Relaxed structures from a DFT study of these cases:
- an S vacancy with added 2 F near the interface of amorphous SiO2 on monolayer MoS2
- an S vacancy near the interface of amorphous SiO2 on monolayer MoS2

They can include metastable forms and reference structures, such as a clean host or a free molecule. Learned potentials proposed many of the starting structures, and made any amorphous part.

A periodic cell (F2H8Mo16O86S31Si41, charge +2), relaxed in HSE06+D3(BJ):
184
Lattice="12.6898 0 0 0 10.9897 0 0 0 22.2049" pbc="T T T"
S 4.185 -0.001 1.486
S 5.744 2.7 1.492
S 8.91 2.706 1.512
S 12.077 2.711 1.482
S 2.577 2.759 1.458
S 1.002 5.503 1.475
S 4.138 5.499 1.485
S 7.312 5.458 1.51
S 10.489 5.465 1.492
S 2.584 8.223 1.505
S 5.733 8.229 1.512
S 8.902 8.223 1.51
S 12.059 8.202 1.498
S 0.953 10.987 1.54
S 7.319 10.96 1.516
S 10.464 10.957 1.506
Mo 4.147 1.824 3.005
Mo 0.992 1.891 3.01
Mo 5.712 4.542 3.03
Mo 8.911 4.541 3.04
Mo 2.572 4.578 3
Mo 12.096 4.554 3.015
Mo 0.979 7.317 3.037
Mo 7.319 7.298 3.039
Mo 10.488 7.288 3.042
Mo 12.019 10.017 3.049
Mo 2.611 10.057 3.036
Mo 7.322 1.8 3.056
Mo 10.504 1.801 3.052
Mo 4.152 7.305 3.055
Mo 8.892 10.044 3.058
Mo 5.736 10.063 3.06
F 2.563 2.766 4.226
S 0.966 -0.001 4.389
S 4.156 0.036 4.573
S 5.704 2.719 4.571
S 8.915 2.72 4.59
S 12.107 2.756 4.561
S 0.997 5.465 4.556
S 4.133 5.451 4.569
S 7.31 5.455 4.572
S 10.502 5.453 4.569
S 2.569 8.227 4.584
S 5.748 8.216 4.586
S 8.896 8.196 4.586
S 12.063 8.188 4.588
S 7.318 10.965 4.605
S 10.459 10.956 4.591
F 1.014 0.017 5.954
O 11.094 1.506 7.053
O 4.516 9.581 7.247
H 4.259 8.665 7.355
H 10.662 0.75 7.456
O 9.521 9.065 7.634
O 10.958 4.069 7.676
H 10.101 8.29 7.699
O 0.6 2.795 7.905
O 11.116 6.744 7.906
O 7.076 9.854 7.949
Si 11.659 2.66 8.048
H 12.007 7.068 8.055
Si 5.541 10.114 8.403
O 5.216 0.685 8.63
Si 10.81 5.332 8.696
Si 8.297 9.083 8.699
O 3.047 2.163 8.852
O 7.899 7.586 9.15
Si 1.496 2.354 9.207
O 9.284 5.375 9.196
Si 4.508 1.844 9.504
O 5.457 3.136 9.458
O 6.584 5.39 9.521
O 11.338 2.265 9.592
O 0.848 0.928 9.698
O 5.357 9.263 9.745
O 11.955 5.146 9.806
Si 7.982 6.132 9.823
O 8.669 9.892 10.034
Si 5.504 4.497 10.328
O 4.025 5.129 10.298
Si 12.082 1.075 10.427
O 1.246 3.455 10.379
O 11.114 10.775 10.361
O 1.618 6.038 10.454
O 3.634 7.631 10.74
Si 0.544 4.867 10.752
Si 4.466 8.947 11.042
Si 9.616 10.728 11.007
O 9.044 1.258 11.118
O 4.36 1.512 11.072
Si 3.096 6.174 11.089
O 3.401 10.129 11.293
O 8.103 6.075 11.43
O 5.834 4.349 11.909
O 12.394 1.449 11.966
O 10.535 5.973 12.025
Si 3.69 0.495 12.13
O 9.113 3.667 12.202
O 0.151 4.992 12.326
O 5.473 8.805 12.298
Si 8.571 2.152 12.389
Si 9.122 5.285 12.397
O 6.952 2.15 12.469
O 0.703 10.064 12.522
O 9.644 10.08 12.492
O 2.31 1.143 12.641
O 3.058 5.939 12.693
O 12.486 7.61 12.785
Si 0.788 0.659 12.874
Si 11.852 6.136 12.942
Si 6.035 3.307 13.123
O 4.717 0.088 13.313
Si 0.656 8.773 13.49
Si 5.753 9.844 13.518
O 7.263 10.37 13.534
O 9.07 1.324 13.707
O 2.164 8.208 13.72
O 4.633 2.807 13.77
Si 8.825 10.698 13.763
O 8.848 5.595 13.945
Si 2.729 6.727 14.069
O 0.393 0.891 14.411
O 6.857 3.915 14.388
O 11.381 5.991 14.483
O 4.104 6.825 14.927
O 5.5 9.084 14.904
O 0.035 9.303 14.902
O 1.567 6.008 14.963
Si 9.88 6.036 15.1
O 9.348 10.062 15.134
Si 4.059 2.868 15.29
O 2.837 3.885 15.347
O 9.307 7.465 15.575
Si 0.244 10.766 15.572
O 3.551 1.425 15.789
Si 4.797 7.97 15.823
Si 6.769 3.671 15.985
Si 1.781 4.847 16.072
O 5.206 3.408 16.307
O 9.906 4.997 16.335
Si 9.224 8.916 16.257
O 7.619 2.356 16.442
O 1.596 10.755 16.447
O 11.734 0.257 16.5
O 0.504 3.946 16.545
O 3.655 8.709 16.701
O 7.362 4.906 16.859
O 5.915 7.416 16.877
Si 2.647 0.854 16.994
O 7.837 9.166 17.082
O 10.493 8.953 17.248
O 2.366 5.51 17.444
Si 8.846 4.898 17.547
O 9.598 1.101 17.67
O 1.877 2.047 17.762
Si 11.163 0.837 17.88
Si 8.361 2.1 17.868
Si 0.604 3.047 17.912
Si 6.655 8.425 17.927
O 3.591 0.065 18.041
Si 3.832 9.457 18.12
O 11.971 2.192 18.26
O 8.962 3.522 18.385
O 9.168 6.121 18.53
O 5.419 9.319 18.537
O 12.652 8.48 18.739
Si 11.144 9.085 18.708
H 6.701 0.878 18.754
O 7.329 1.561 18.992
Si 2.06 5.269 19.026
O 11.304 10.679 19.04
O 0.949 4.075 19.124
O 2.696 8.837 19.096
O 7.408 7.831 19.234
H 4.034 4.31 19.372
Si 8.876 7.252 19.633
Si 1.303 8.185 19.617
O 1.481 6.591 19.745
O 10.098 8.326 19.71
O 3.422 4.893 19.823
O 8.792 6.615 21.126
O 1.034 8.776 21.12
H 0.802 9.706 21.13
H 8.134 5.926 21.224

A periodic cell (F2H8Mo16O86S31Si41, charge +1, net moment 1 μB), relaxed in HSE06+D3(BJ):
184
Lattice="12.6898 0 0 0 10.9897 0 0 0 22.2049" pbc="T T T"
S 0.768 0.096 1.423
S 3.982 0.097 1.434
S 7.141 0.075 1.45
S 10.298 0.072 1.442
S 2.372 2.843 1.399
S 5.552 2.802 1.436
S 8.721 2.813 1.45
S 11.892 2.806 1.418
S 0.817 5.6 1.422
S 3.943 5.596 1.438
S 10.317 5.566 1.443
S 5.548 8.318 1.448
S 11.892 8.316 1.446
S 7.127 5.556 1.456
S 2.398 8.327 1.466
S 8.724 8.324 1.452
Mo 0.793 1.923 2.936
Mo 3.945 1.932 2.946
Mo 2.373 4.665 2.945
Mo 7.133 1.904 2.995
Mo 10.313 1.904 2.984
Mo 5.524 4.639 2.976
Mo 8.731 4.643 2.983
Mo 11.92 4.652 2.957
Mo 0.799 7.414 2.985
Mo 3.968 7.41 3.006
Mo 7.137 7.399 2.98
Mo 10.311 7.398 2.982
Mo 5.56 10.148 2.984
Mo 8.723 10.145 2.99
Mo 2.368 10.188 2.974
Mo 11.888 10.155 2.976
F 2.37 2.848 4.155
S 0.773 0.118 4.493
S 3.918 0.146 4.466
S 7.144 0.073 4.532
S 10.304 0.069 4.515
S 5.516 2.818 4.514
S 8.731 2.82 4.528
S 11.933 2.832 4.484
S 3.937 5.548 4.514
S 0.808 5.558 4.503
S 7.127 5.556 4.512
S 10.328 5.557 4.51
S 2.376 8.347 4.527
S 5.566 8.314 4.525
S 8.721 8.306 4.523
S 11.894 8.323 4.52
F 3.166 0.786 6.046
O 11.237 1.431 7.035
H 3.978 10.505 6.96
O 4.659 9.835 7.108
H 10.797 0.658 7.395
O 11.04 3.991 7.69
H 10.186 8.287 7.715
O 9.615 9.068 7.681
O 11.169 6.668 7.926
H 12.093 6.918 7.881
Si 11.756 2.584 8.044
O 0.696 2.743 7.952
O 7.137 9.797 7.986
Si 5.6 10.105 8.39
Si 10.882 5.253 8.705
Si 8.372 9.049 8.719
O 5.37 0.638 8.893
O 3.133 2.072 8.947
O 9.361 5.304 9.223
O 8.014 7.542 9.163
Si 1.575 2.281 9.25
O 5.493 3.155 9.513
O 6.665 5.369 9.547
Si 4.593 1.835 9.628
O 11.403 2.185 9.588
O 5.263 9.083 9.586
O 0.915 0.855 9.734
O 12.009 5.052 9.837
Si 8.072 6.092 9.832
O 8.704 9.853 10.073
O 4.12 5.216 10.333
Si 12.14 1.008 10.435
O 1.316 3.378 10.431
Si 5.565 4.52 10.366
O 11.166 10.711 10.388
O 1.658 5.968 10.483
Si 0.598 4.788 10.781
O 3.535 7.684 10.909
Si 4.482 8.954 10.975
Si 9.668 10.687 11.026
O 9.104 1.222 11.141
Si 3.115 6.171 11.14
O 4.428 1.618 11.221
O 3.511 10.218 11.22
O 8.178 6.046 11.445
O 12.44 1.385 11.98
O 5.882 4.35 11.954
O 10.603 5.944 12.046
Si 3.755 0.51 12.177
O 9.188 3.634 12.214
O 5.573 8.858 12.173
Si 8.632 2.125 12.402
O 0.201 4.925 12.358
Si 9.191 5.252 12.407
O 7.013 2.14 12.484
O 9.7 10.05 12.518
O 0.782 10.01 12.553
O 2.355 1.105 12.699
O 3.07 5.864 12.736
O 12.567 7.554 12.813
Si 0.835 0.609 12.896
Si 11.919 6.085 12.965
Si 6.086 3.285 13.146
O 4.744 0.025 13.365
Si 0.722 8.722 13.524
Si 5.815 9.799 13.472
O 7.31 10.365 13.537
O 9.125 1.301 13.727
O 4.693 2.772 13.81
O 2.224 8.155 13.781
Si 8.873 10.677 13.776
O 8.905 5.553 13.955
Si 2.763 6.66 14.109
O 0.415 0.843 14.427
O 6.908 3.881 14.42
O 11.434 5.954 14.505
O 5.593 8.936 14.803
O 0.081 9.256 14.927
O 1.595 5.955 15.008
O 4.14 6.735 14.964
Si 9.93 6 15.113
O 9.383 10.033 15.148
Si 4.113 2.832 15.325
O 2.888 3.847 15.386
O 9.348 7.429 15.579
Si 0.281 10.723 15.592
O 3.596 1.39 15.82
Si 4.863 7.91 15.795
Si 6.823 3.626 16.014
Si 1.822 4.795 16.114
O 5.261 3.363 16.344
O 9.954 4.961 16.348
Si 9.254 8.88 16.261
O 11.77 0.211 16.519
O 7.675 2.311 16.465
O 1.634 10.723 16.465
O 0.547 3.887 16.577
O 3.746 8.723 16.638
O 7.415 4.86 16.89
O 5.961 7.366 16.872
Si 2.689 0.815 17.019
O 7.861 9.131 17.074
O 10.514 8.92 17.257
O 2.402 5.457 17.485
Si 8.904 4.856 17.568
O 9.64 1.041 17.705
O 1.924 2.003 17.799
Si 11.207 0.779 17.909
Si 8.415 2.057 17.894
Si 0.644 2.995 17.949
Si 6.694 8.375 17.926
O 3.632 0.018 18.059
Si 3.88 9.409 18.094
O 12.014 2.134 18.288
O 9.033 3.476 18.396
O 9.228 6.079 18.544
O 5.457 9.262 18.537
O 12.686 8.407 18.682
Si 11.185 9.025 18.71
H 6.764 0.836 18.809
O 7.375 1.542 19.021
O 2.731 8.749 19.021
Si 2.087 5.224 19.07
O 11.361 10.615 19.057
O 0.98 4.025 19.157
O 7.453 7.781 19.223
H 4.022 4.205 19.487
Si 8.915 7.204 19.649
Si 1.331 8.145 19.584
O 10.146 8.269 19.715
O 1.5 6.553 19.763
O 3.441 4.858 19.878
O 8.808 6.588 21.137
O 1.054 8.789 21.051
H 0.851 9.725 21.072
H 8.034 6.055 21.327

A periodic cell (F2H8Mo16O86S31Si41, charge +1, net moment 1 μB), relaxed in HSE06+D3(BJ):
184
Lattice="12.6898 0 0 0 10.9897 0 0 0 22.2049" pbc="T T T"
S 3.125 2.399 1.681
S 6.261 2.366 1.702
S 9.443 2.379 1.673
S 12.636 2.364 1.657
S 7.846 5.141 1.686
S 11.047 5.146 1.652
S 1.561 5.166 1.663
S 4.674 5.164 1.69
S 3.123 7.921 1.709
S 6.276 7.912 1.717
S 9.451 7.9 1.688
S 12.637 7.903 1.684
S 7.856 10.625 1.718
S 11.037 10.626 1.69
S 1.522 10.656 1.697
S 4.72 10.656 1.737
Mo 1.528 1.494 3.199
Mo 4.687 1.494 3.244
Mo 7.864 1.479 3.237
Mo 11.041 1.479 3.214
Mo 3.107 4.234 3.204
Mo 6.259 4.217 3.227
Mo 9.457 4.223 3.194
Mo 12.651 4.221 3.179
Mo 1.528 6.981 3.225
Mo 4.697 6.981 3.249
Mo 7.869 6.973 3.228
Mo 11.048 6.975 3.204
Mo 9.459 9.717 3.239
Mo 12.631 9.729 3.233
Mo 6.285 9.722 3.289
Mo 3.113 9.75 3.264
F 3.092 2.419 4.443
S 9.456 2.413 4.74
S 12.646 2.406 4.722
S 1.525 5.125 4.742
S 11.059 5.134 4.715
S 6.272 2.403 4.777
S 4.672 5.124 4.766
S 7.875 5.128 4.75
S 3.1 7.889 4.772
S 6.297 7.867 4.795
S 9.469 7.87 4.755
S 12.622 7.886 4.76
S 4.684 10.65 4.807
S 7.899 10.648 4.791
S 11.042 10.643 4.763
S 1.51 10.692 4.765
O 4.394 9.931 6.738
O 10.908 1.631 7.168
H 2.84 9.405 7.159
F 1.975 9.107 7.39
H 10.599 0.822 7.578
O 9.269 9.182 7.582
O 10.696 4.217 7.713
H 9.862 8.418 7.658
O 10.897 6.907 7.825
H 11.817 7.179 7.781
O 0.379 3.023 7.921
O 6.839 10.026 7.866
Si 11.446 2.84 8.095
Si 5.262 10.312 8.075
O 4.996 0.855 8.52
Si 8.046 9.26 8.634
Si 10.606 5.532 8.668
O 2.845 2.361 8.804
Si 1.303 2.561 9.187
O 9.092 5.634 9.198
O 7.613 7.799 9.168
O 4.754 9.31 9.224
Si 4.314 2.007 9.414
O 5.276 3.292 9.382
O 6.391 5.546 9.485
O 0.667 1.132 9.688
O 11.169 2.499 9.663
O 11.774 5.365 9.762
Si 7.756 6.336 9.807
O 8.45 10.116 9.931
O 3.821 5.264 10.241
Si 5.304 4.643 10.265
O 10.92 10.975 10.27
Si 11.904 1.259 10.418
O 1.075 3.66 10.367
O 1.436 6.241 10.447
Si 0.355 5.07 10.712
Si 4.263 9.142 10.742
O 3.54 7.745 10.873
Si 9.418 10.92 10.902
O 8.843 1.446 11.043
O 4.195 1.658 10.984
Si 2.921 6.302 11.075
O 3.195 10.289 11.122
O 7.862 6.263 11.419
O 5.625 4.476 11.849
O 5.526 9.239 11.766
Si 3.507 0.618 12.006
O 12.205 1.561 11.973
O 10.304 6.141 11.991
O 8.892 3.841 12.14
Si 8.38 2.319 12.327
O 12.62 5.162 12.282
O 6.764 2.292 12.438
Si 8.891 5.455 12.358
O 9.465 10.251 12.378
O 0.546 10.182 12.484
O 2.143 1.269 12.551
O 2.848 5.982 12.667
Si 0.636 0.776 12.835
O 12.243 7.766 12.756
Si 11.623 6.287 12.904
Si 5.825 3.442 13.068
O 4.524 0.171 13.188
Si 5.639 9.979 13.212
Si 0.47 8.89 13.445
O 7.107 10.56 13.468
O 8.921 1.489 13.629
O 4.432 2.908 13.706
O 1.959 8.278 13.655
Si 8.676 10.863 13.667
O 8.622 5.728 13.914
Si 2.5 6.794 14.022
O 6.618 4.076 14.34
O 0.29 1.007 14.383
O 11.157 6.115 14.445
O 5.351 8.945 14.403
O 1.316 6.101 14.905
O 3.849 6.88 14.918
O 12.559 9.425 14.864
O 9.229 10.195 15.012
Si 9.659 6.166 15.066
Si 3.837 2.978 15.216
O 2.603 3.982 15.246
O 9.1 7.605 15.522
Si 0.075 10.885 15.535
Si 4.662 8.105 15.579
O 3.323 1.538 15.722
Si 6.536 3.798 15.933
Si 1.554 4.933 15.999
O 4.972 3.526 16.245
Si 9.067 9.078 16.159
O 7.389 2.472 16.35
O 9.674 5.135 16.305
O 11.539 0.399 16.413
O 3.632 9.051 16.399
O 0.276 4.038 16.473
O 1.393 10.863 16.459
O 5.782 7.61 16.657
O 7.134 5.013 16.835
O 7.666 9.381 16.943
Si 2.444 0.988 16.955
O 10.329 9.086 17.156
O 2.166 5.577 17.362
O 9.382 1.195 17.545
Si 8.623 4.991 17.523
O 1.668 2.18 17.715
Si 10.946 0.953 17.797
Si 8.136 2.179 17.768
Si 6.496 8.586 17.755
Si 0.377 3.163 17.854
Si 3.694 9.611 17.915
O 3.418 0.217 17.987
O 11.743 2.31 18.191
O 8.742 3.587 18.309
O 5.259 9.456 18.384
O 8.964 6.159 18.56
Si 10.964 9.205 18.631
H 6.499 0.912 18.653
O 12.477 8.62 18.672
O 2.54 8.869 18.77
O 7.107 1.617 18.879
Si 1.853 5.368 18.949
O 7.239 7.956 19.04
O 11.09 10.802 18.955
O 0.716 4.199 19.054
H 3.776 4.321 19.354
Si 1.179 8.311 19.468
O 1.294 6.714 19.622
Si 8.665 7.379 19.567
O 9.91 8.427 19.6
O 3.204 4.978 19.752
O 1.083 8.923 20.972
O 8.509 6.883 21.098
H 1.154 9.872 21.064
H 7.851 6.21 21.269

A periodic cell (F2H8Mo16O86S31Si41), relaxed in HSE06+D3(BJ):
184
Lattice="12.6898 0 0 0 10.9897 0 0 0 22.2049" pbc="T T T"
S 0.873 0.094 1.53
S 4.082 0.096 1.535
S 10.397 0.072 1.549
S 2.477 2.839 1.512
S 5.648 2.804 1.538
S 11.992 2.806 1.521
S 0.92 5.6 1.528
S 4.039 5.599 1.543
S 10.412 5.573 1.54
S 7.228 0.076 1.561
S 8.817 2.816 1.551
S 7.221 5.565 1.555
S 2.494 8.337 1.565
S 5.639 8.334 1.557
S 8.818 8.33 1.552
S 11.992 8.324 1.551
Mo 0.894 1.921 3.039
Mo 4.054 1.917 3.047
Mo 7.231 1.908 3.096
Mo 10.41 1.907 3.085
Mo 5.62 4.647 3.076
Mo 8.825 4.649 3.08
Mo 2.475 4.662 3.054
Mo 12.018 4.655 3.055
Mo 0.899 7.418 3.086
Mo 4.065 7.418 3.106
Mo 7.228 7.408 3.079
Mo 10.408 7.405 3.081
Mo 8.813 10.147 3.093
Mo 2.478 10.191 3.078
Mo 5.639 10.162 3.103
Mo 11.995 10.159 3.084
F 2.469 2.835 4.273
S 0.895 0.126 4.606
S 4.046 0.133 4.611
S 7.23 0.078 4.641
S 10.4 0.069 4.612
S 5.611 2.819 4.612
S 8.827 2.825 4.627
S 12.029 2.833 4.581
S 0.906 5.562 4.605
S 4.037 5.556 4.617
S 7.222 5.565 4.611
S 10.423 5.562 4.604
S 5.656 8.328 4.638
S 8.814 8.308 4.622
S 11.994 8.326 4.623
S 2.477 8.356 4.628
O 4.571 9.766 6.993
O 11.075 1.486 7.078
H 3.223 9.968 7.081
F 2.215 10.134 7.084
H 10.871 0.614 7.422
O 11.008 4.034 7.678
H 10.15 8.329 7.717
O 9.582 9.111 7.676
H 12.059 6.977 7.805
O 0.636 2.742 7.917
O 11.139 6.718 7.888
O 7.089 9.829 7.913
Si 11.695 2.618 8.045
Si 5.49 10.076 8.214
Si 10.861 5.309 8.673
Si 8.3 9.096 8.669
O 5.316 0.625 8.782
O 3.096 2.115 8.878
O 7.962 7.58 9.13
Si 1.542 2.293 9.201
O 9.344 5.361 9.203
O 5.475 3.142 9.436
Si 4.566 1.815 9.522
O 6.648 5.369 9.497
O 5.245 9.109 9.512
O 11.381 2.247 9.606
O 0.883 0.886 9.73
O 11.995 5.115 9.801
Si 8.034 6.131 9.791
O 8.647 9.888 10.037
Si 5.542 4.503 10.289
O 4.092 5.194 10.274
O 11.128 10.752 10.347
Si 12.109 1.044 10.421
O 1.291 3.411 10.375
O 1.649 5.999 10.46
Si 0.584 4.819 10.733
O 3.58 7.669 10.892
Si 4.492 8.97 10.896
Si 9.625 10.713 10.973
O 9.074 1.252 11.104
O 4.401 1.607 11.126
Si 3.12 6.171 11.094
O 3.48 10.197 11.186
O 8.134 6.076 11.409
O 5.861 4.343 11.882
O 12.406 1.396 11.974
O 10.566 5.962 12.009
Si 3.737 0.512 12.096
O 5.59 8.9 12.102
O 9.147 3.66 12.184
O 0.174 4.943 12.313
Si 8.607 2.145 12.368
Si 9.149 5.279 12.364
O 6.99 2.144 12.465
O 0.761 10.019 12.513
O 9.666 10.074 12.469
O 2.342 1.114 12.637
O 3.071 5.853 12.695
O 12.53 7.568 12.776
Si 0.827 0.619 12.854
Si 11.888 6.096 12.919
Si 6.055 3.3 13.088
O 4.731 0.057 13.298
Si 5.797 9.828 13.409
Si 0.705 8.728 13.474
O 7.292 10.39 13.533
O 9.113 1.323 13.691
O 2.204 8.152 13.722
Si 8.858 10.698 13.736
O 4.664 2.784 13.752
O 8.87 5.579 13.918
Si 2.749 6.661 14.053
O 0.436 0.846 14.396
O 6.86 3.924 14.363
O 11.406 5.957 14.463
O 5.542 8.962 14.739
O 4.116 6.747 14.927
O 0.075 9.257 14.887
O 1.575 5.961 14.951
Si 9.903 6.015 15.071
O 9.387 10.05 15.103
Si 4.084 2.836 15.263
O 2.846 3.835 15.316
O 9.333 7.449 15.54
Si 0.282 10.721 15.551
Si 4.839 7.933 15.742
O 3.581 1.392 15.768
Si 6.783 3.656 15.954
Si 1.797 4.796 16.05
Si 9.253 8.902 16.219
O 5.223 3.383 16.286
O 9.919 4.983 16.312
O 7.639 2.337 16.389
O 1.63 10.713 16.433
O 11.771 0.217 16.474
O 0.516 3.898 16.519
O 3.727 8.733 16.607
O 7.378 4.88 16.845
O 5.953 7.399 16.81
Si 2.675 0.821 16.971
O 7.86 9.156 17.034
O 10.517 8.93 17.212
O 2.395 5.444 17.418
Si 8.866 4.869 17.53
O 9.618 1.065 17.599
O 1.895 2.009 17.736
Si 11.179 0.797 17.846
Si 8.383 2.063 17.812
Si 0.619 3.005 17.889
Si 6.686 8.396 17.874
O 3.626 0.041 18.015
Si 3.869 9.43 18.057
O 11.983 2.153 18.227
O 8.99 3.477 18.337
O 9.192 6.073 18.527
O 5.45 9.287 18.486
H 6.755 0.798 18.719
O 12.677 8.459 18.679
Si 11.165 9.051 18.678
O 7.349 1.52 18.929
Si 2.073 5.228 19.003
O 2.721 8.786 18.997
O 11.305 10.647 19.007
O 0.964 4.031 19.096
O 7.433 7.792 19.173
H 3.991 4.187 19.465
Si 8.889 7.216 19.622
Si 1.328 8.161 19.563
O 1.481 6.564 19.669
O 10.122 8.28 19.661
O 3.425 4.873 19.818
O 8.798 6.635 21.12
O 1.081 8.729 21.059
H 1.1 9.676 21.196
H 8.019 6.142 21.381

A periodic cell (F2H8Mo16O86S31Si41, charge -1, net moment 1 μB), relaxed in HSE06+D3(BJ):
184
Lattice="12.6898 0 0 0 10.9897 0 0 0 22.2049" pbc="T T T"
S 1.808 5.481 1.518
S 11.229 5.474 1.51
S 0.171 2.711 1.582
S 3.326 2.665 1.602
S 6.51 2.685 1.612
S 9.696 2.658 1.591
S 4.928 5.432 1.602
S 8.09 5.427 1.593
S 0.17 8.198 1.566
S 3.374 8.2 1.596
S 6.506 8.191 1.601
S 9.665 8.211 1.572
S 4.927 10.94 1.605
S 8.083 10.942 1.599
S 1.779 10.959 1.581
S 11.248 10.954 1.567
Mo 0.167 4.62 2.978
Mo 1.735 1.762 3.126
Mo 4.918 1.776 3.147
Mo 8.107 1.774 3.144
Mo 11.289 1.761 3.114
Mo 3.328 4.512 3.122
Mo 6.511 4.519 3.139
Mo 9.702 4.509 3.106
Mo 1.77 7.281 3.098
Mo 4.925 7.267 3.139
Mo 8.108 7.271 3.117
Mo 11.255 7.279 3.084
Mo 0.166 10.035 3.093
Mo 3.342 10.021 3.137
Mo 6.509 10.024 3.143
Mo 9.677 10.017 3.119
F 0.171 2.405 4.396
S 1.709 5.421 4.619
S 11.307 5.424 4.604
S 0.16 8.193 4.621
S 9.694 8.178 4.65
S 11.267 10.924 4.627
S 3.298 2.692 4.668
S 6.514 2.691 4.682
S 9.731 2.693 4.657
S 4.912 5.427 4.67
S 8.123 5.432 4.654
S 3.329 8.181 4.669
S 6.526 8.174 4.659
S 1.735 10.932 4.66
S 4.919 10.941 4.678
S 8.104 10.931 4.676
H 5.765 8.696 6.88
O 11.922 1.602 6.959
H 12.129 0.642 7.121
O 5.452 9.436 7.403
F 12.43 10.185 7.412
H 11.526 9.612 7.583
O 11.814 4.097 7.651
O 11.927 6.712 7.693
H 11.364 7.531 7.727
O 10.52 8.89 7.74
O 1.473 2.825 7.863
Si 12.517 2.686 7.953
O 8.025 9.851 7.979
Si 6.5 10.102 8.435
O 6.073 0.67 8.573
Si 11.673 5.42 8.577
Si 9.275 9.056 8.686
O 3.926 2.212 8.811
Si 2.368 2.415 9.149
O 10.178 5.396 9.237
O 8.717 7.607 9.191
Si 5.373 1.827 9.437
O 6.348 3.103 9.436
O 12.233 2.287 9.532
O 7.466 5.371 9.473
O 1.768 0.993 9.714
O 0.131 5.251 9.727
Si 8.856 6.139 9.792
O 6.374 9.447 9.905
O 9.592 9.866 10.059
O 4.889 5.104 10.232
O 2.139 3.551 10.304
Si 6.375 4.488 10.254
Si 0.282 1.127 10.375
O 2.515 6.129 10.404
O 12.037 10.804 10.423
Si 1.412 4.962 10.633
O 4.649 7.619 10.645
O 5.208 1.471 11.008
Si 4.004 6.204 10.996
Si 10.526 10.728 10.997
O 9.931 1.257 11.114
Si 5.391 8.959 11.055
O 4.251 10.072 11.34
O 8.918 6.059 11.42
O 6.684 4.356 11.849
O 0.591 1.532 11.927
O 11.373 6.001 11.982
Si 4.551 0.483 12.089
O 9.988 3.672 12.198
O 1.028 5.069 12.231
O 7.824 2.159 12.426
Si 9.446 2.158 12.359
Si 9.972 5.295 12.352
O 6.299 8.764 12.391
O 1.552 10.116 12.474
O 10.523 10.103 12.508
O 3.192 1.151 12.637
O 3.972 5.996 12.616
O 0.619 7.667 12.72
Si 1.649 0.712 12.82
Si 0.019 6.174 12.856
Si 6.902 3.322 13.052
O 5.599 0.124 13.279
Si 1.499 8.812 13.414
Si 6.599 9.865 13.54
O 8.12 10.361 13.555
O 9.908 1.345 13.704
O 5.51 2.812 13.711
O 3.002 8.234 13.652
Si 9.682 10.717 13.754
O 9.719 5.605 13.912
Si 3.597 6.763 13.982
O 7.71 3.957 14.317
O 1.242 0.926 14.364
O 12.259 6.022 14.415
O 0.889 9.326 14.842
O 2.443 6.013 14.865
O 4.95 6.886 14.878
Si 10.763 6.068 15.041
O 6.304 9.18 14.965
O 10.197 10.101 15.142
Si 4.928 2.885 15.219
O 3.669 3.858 15.236
O 10.181 7.498 15.512
Si 1.115 10.785 15.509
O 4.463 1.439 15.751
Si 5.615 8.007 15.823
Si 7.62 3.728 15.912
Si 2.642 4.845 15.967
O 6.052 3.484 16.231
Si 10.081 8.929 16.235
O 10.791 5.047 16.295
O 2.491 10.762 16.347
O 8.45 2.405 16.375
O 1.354 3.96 16.446
O 12.623 0.254 16.468
O 4.462 8.681 16.735
O 8.233 4.96 16.776
Si 3.522 0.863 16.924
O 6.745 7.43 16.852
O 8.688 9.152 17.063
O 11.35 8.961 17.22
O 3.255 5.485 17.329
O 10.457 1.16 17.534
Si 9.709 4.952 17.489
O 2.722 2.057 17.656
Si 12.007 0.866 17.814
Si 9.217 2.143 17.786
Si 1.458 3.065 17.817
Si 7.492 8.429 17.909
O 4.448 0.085 17.988
Si 4.664 9.477 18.129
O 0.129 2.225 18.17
O 9.812 3.564 18.307
O 10.009 6.176 18.468
O 6.263 9.341 18.506
H 7.639 0.841 18.734
O 0.789 8.544 18.749
Si 11.969 9.127 18.696
O 8.21 1.587 18.918
Si 2.926 5.288 18.918
O 1.823 4.087 19.017
O 12.081 10.73 18.989
O 3.527 8.914 19.125
O 8.227 7.83 19.217
H 4.792 4.192 19.484
O 2.317 6.623 19.554
Si 9.702 7.263 19.624
Si 2.139 8.223 19.618
O 4.276 4.955 19.74
O 10.914 8.356 19.671
O 9.664 6.615 21.088
O 1.935 8.774 21.114
H 8.887 6.162 21.42
H 1.204 8.46 21.655
